Relaxed structures: Tl4Br3At

In Tl4Br3At, one Tl atom in 16 (next to 2 At and 4 Br) was replaced by Zn or Hg. All runs used one cell of 32 atoms, in which the atoms and the lattice relaxed.

Tl4Br3At (Cmmm), relaxed in HSE06:
{"group": "Cmmm", "cell": {"a": 9.733, "b": 13.766, "c": 4.86}, "sites": [["At", "2c", 0, 0.5, 0.5], ["Br", "2d", 0, 0, 0.5], ["Br", "4e", 0.25, 0.25, 0], ["Tl", "4g", 0.236, 0, 0], ["Tl", "4j", 0, 0.2434, 0.5]]}

Zn substituting for Tl (next to 2 At and 4 Br) in Tl4Br3At (Cmmm), 1 in 16, spin-polarized, relaxed in r2SCAN:
{"group": "Fmm2", "cell": {"a": 9.591, "b": 27.185, "c": 19.014}, "sites": [["At", "8b", 0.25, 0.25, 0.4999], ["At", "8d", 0.232, 0, 0.2495], ["Br", "8b", 0.25, 0.25, 0.2499], ["Br", "8c", 0, 0.1232, 0.3733], ["Br", "8c", 0, 0.1237, 0.1221], ["Br", "8c", 0, 0.124, 0.6237], ["Br", "8c", 0, 0.1251, 0.873], ["Br", "8d", 0.2119, 0, 0.018], ["Tl", "4a", 0, 0, 0.3888], ["Tl", "4a", 0, 0, 0.6221], ["Tl", "4a", 0, 0, 0.8753], ["Tl", "8c", 0, 0.2486, 0.1327], ["Tl", "8c", 0, 0.2495, 0.3665], ["Tl", "16e", 0.2469, 0.1211, 0.9994], ["Tl", "16e", 0.2479, 0.1281, 0.2475], ["Zn", "4a", 0, 0, 0.1085]]}

Zn substituting for Tl (next to 2 At and 4 Br) in Tl4Br3At (Cmmm), 1 in 16, spin-polarized, relaxed in PBEsol:
{"group": "Fmm2", "cell": {"a": 9.368, "b": 26.601, "c": 18.57}, "sites": [["At", "8b", 0.25, 0.25, 0.4998], ["At", "8d", 0.2208, 0, 0.757], ["Br", "8b", 0.25, 0.25, 0.2502], ["Br", "8c", 0, 0.121, 0.8758], ["Br", "8c", 0, 0.1227, 0.6254], ["Br", "8c", 0, 0.1244, 0.3752], ["Br", "8c", 0, 0.1248, 0.1263], ["Br", "8d", 0.2111, 0, 0.9872], ["Tl", "4a", 0, 0, 0.1328], ["Tl", "4a", 0, 0, 0.3811], ["Tl", "4a", 0, 0, 0.6041], ["Tl", "8c", 0, 0.2462, 0.8676], ["Tl", "8c", 0, 0.249, 0.6328], ["Tl", "16e", 0.2471, 0.1205, 0.9996], ["Tl", "16e", 0.2493, 0.1281, 0.7511], ["Zn", "4a", 0, 0, 0.8847]]}

Zn substituting for Tl (next to 2 At and 4 Br) in Tl4Br3At (Cmmm), 1 in 16, spin-polarized, relaxed in HSE06:
{"group": "Fmm2", "cell": {"a": 9.646, "b": 27.528, "c": 19.312}, "sites": [["At", "8b", 0.25, 0.25, 0.4995], ["At", "8d", 0.2332, 0, 0.2486], ["Br", "8b", 0.25, 0.25, 0.2498], ["Br", "8c", 0, 0.1229, 0.3744], ["Br", "8c", 0, 0.1232, 0.6244], ["Br", "8c", 0, 0.1249, 0.8739], ["Br", "8c", 0, 0.1268, 0.123], ["Br", "8d", 0.2129, 0, 0.0167], ["Tl", "4a", 0, 0, 0.3831], ["Tl", "4a", 0, 0, 0.6231], ["Tl", "4a", 0, 0, 0.8743], ["Tl", "8c", 0, 0.2497, 0.1317], ["Tl", "8c", 0, 0.2499, 0.3671], ["Tl", "16e", 0.2458, 0.122, 0.0008], ["Tl", "16e", 0.2474, 0.1277, 0.2483], ["Zn", "4a", 0, 0, 0.1048]]}

Hg substituting for Tl (next to 2 At and 4 Br) in Tl4Br3At (Cmmm), 1 in 16, spin-polarized, relaxed in r2SCAN:
{"group": "Fmm2", "cell": {"a": 9.621, "b": 27.279, "c": 19.049}, "sites": [["At", "8b", 0.25, 0.25, 0.0001], ["At", "8d", 0.2398, 0, 0.758], ["Br", "8b", 0.25, 0.25, 0.2499], ["Br", "8c", 0, 0.1233, 0.374], ["Br", "8c", 0, 0.1238, 0.6239], ["Br", "8c", 0, 0.1246, 0.1246], ["Br", "8c", 0, 0.1279, 0.8734], ["Br", "8d", 0.2345, 0, 0.0012], ["Hg", "4a", 0, 0, 0.8756], ["Tl", "4a", 0, 0, 0.123], ["Tl", "4a", 0, 0, 0.3884], ["Tl", "4a", 0, 0, 0.6145], ["Tl", "8c", 0, 0.2491, 0.3673], ["Tl", "8c", 0, 0.2494, 0.6324], ["Tl", "16e", 0.2458, 0.1209, 0.9977], ["Tl", "16e", 0.2485, 0.1292, 0.7495]]}

Hg substituting for Tl (next to 2 At and 4 Br) in Tl4Br3At (Cmmm), 1 in 16, spin-polarized, relaxed in PBEsol (doubtful):
{"group": "Fmm2", "cell": {"a": 9.401, "b": 26.731, "c": 18.653}, "sites": [["At", "8b", 0.25, 0.25, 0.4998], ["At", "8d", 0.2339, 0, 0.2453], ["Br", "8b", 0.25, 0.25, 0.2502], ["Br", "8c", 0, 0.1231, 0.6257], ["Br", "8c", 0, 0.1237, 0.376], ["Br", "8c", 0, 0.1244, 0.8748], ["Br", "8c", 0, 0.1281, 0.1259], ["Br", "8d", 0.2304, 0, 0.0006], ["Hg", "4a", 0, 0, 0.1199], ["Tl", "4a", 0, 0, 0.3914], ["Tl", "4a", 0, 0, 0.6154], ["Tl", "4a", 0, 0, 0.8701], ["Tl", "8c", 0, 0.2494, 0.3676], ["Tl", "8c", 0, 0.2496, 0.6325], ["Tl", "16e", 0.2459, 0.1211, 0.0016], ["Tl", "16e", 0.2483, 0.1289, 0.2501]]}
